Relaxed structures: Si/Si0.34375Ge0.65625 on Si0.75Ge0.25(001)

Each layer is strained to the substrate's lattice, and an alloy is one quasirandom cell.

A superlattice of the two layers (Ge33Si63), relaxed in r2SCAN:
96
Lattice="7.7584 0 0 0 7.7584 0 0 0 33.0568" pbc="T T T"
Si 7.752 0.015 0.681
Si 3.88 3.887 0.712
Si 7.757 3.863 0.692
Si 3.885 7.749 0.704
Si 1.936 3.881 2.039
Si 5.822 3.881 2.041
Si 1.934 7.756 2.03
Si 5.824 7.756 2.041
Si 1.939 1.938 3.379
Si 5.819 1.939 3.382
Si 1.936 5.82 3.382
Si 5.822 5.818 3.386
Si 0.001 1.938 4.726
Si 3.878 1.939 4.725
Si 0.001 5.82 4.73
Si 3.878 5.819 4.724
Si 0 0.001 6.073
Si 3.879 0 6.071
Si 0.001 3.878 6.071
Si 3.879 3.88 6.07
Si 1.94 0 7.416
Si 5.818 0 7.416
Si 1.94 3.879 7.416
Si 5.818 3.879 7.416
Si 1.94 1.94 8.761
Si 5.819 1.939 8.762
Si 1.94 5.819 8.761
Si 5.819 5.819 8.762
Si 0.001 1.939 10.107
Si 3.878 1.939 10.105
Si 0.001 5.82 10.107
Si 3.878 5.82 10.107
Si 3.879 3.878 11.448
Si 0.002 0.001 11.455
Si 3.877 0.001 11.453
Si 0 3.879 11.451
Si 1.941 0.002 12.806
Si 5.818 0.002 12.795
Si 1.941 3.878 12.794
Si 5.817 3.878 12.793
Si 5.818 1.941 14.142
Si 1.943 5.812 14.143
Si 5.816 5.818 14.134
Si 1.941 1.947 14.151
Si 3.884 1.946 15.489
Si 7.754 1.948 15.484
Si 3.884 5.813 15.484
Si 7.754 5.811 15.469
Ge 7.756 7.752 16.847
Ge 3.882 0 16.867
Ge 3.906 3.881 16.894
Ge 7.734 3.887 16.883
Ge 1.936 3.899 18.32
Si 5.825 3.898 18.31
Ge 1.929 7.738 18.302
Ge 5.83 7.739 18.31
Ge 1.908 1.93 19.74
Ge 5.852 1.968 19.717
Si 1.935 5.827 19.704
Si 5.826 5.793 19.682
Ge 3.885 1.915 21.137
Ge 3.885 5.842 21.07
Ge 7.755 5.816 21.094
Si 7.754 1.942 21.159
Si 7.731 0.006 22.493
Si 0.024 3.872 22.498
Ge 3.854 3.897 22.521
Si 3.908 7.739 22.513
Si 1.909 3.907 23.893
Ge 5.85 3.906 23.895
Ge 1.936 7.731 23.87
Si 5.824 7.729 23.871
Ge 5.822 1.907 25.272
Ge 1.935 1.967 25.277
Si 1.931 5.795 25.272
Si 5.827 5.847 25.268
Ge 3.882 1.944 26.714
Ge 7.754 1.939 26.722
Ge 3.882 5.815 26.653
Ge 7.755 5.82 26.661
Ge 3.911 3.896 28.145
Ge 7.726 3.899 28.142
Ge 0.005 7.74 28.126
Ge 3.873 7.744 28.125
Ge 1.937 3.908 29.56
Si 5.821 3.909 29.567
Ge 1.936 7.728 29.572
Ge 5.822 7.73 29.561
Si 5.818 5.795 30.947
Ge 1.913 1.943 30.984
Ge 5.845 1.967 30.958
Si 1.94 5.814 30.971
Ge 3.885 1.943 32.394
Si 7.752 1.945 32.392
Ge 3.884 5.814 32.353
Ge 7.753 5.813 32.351
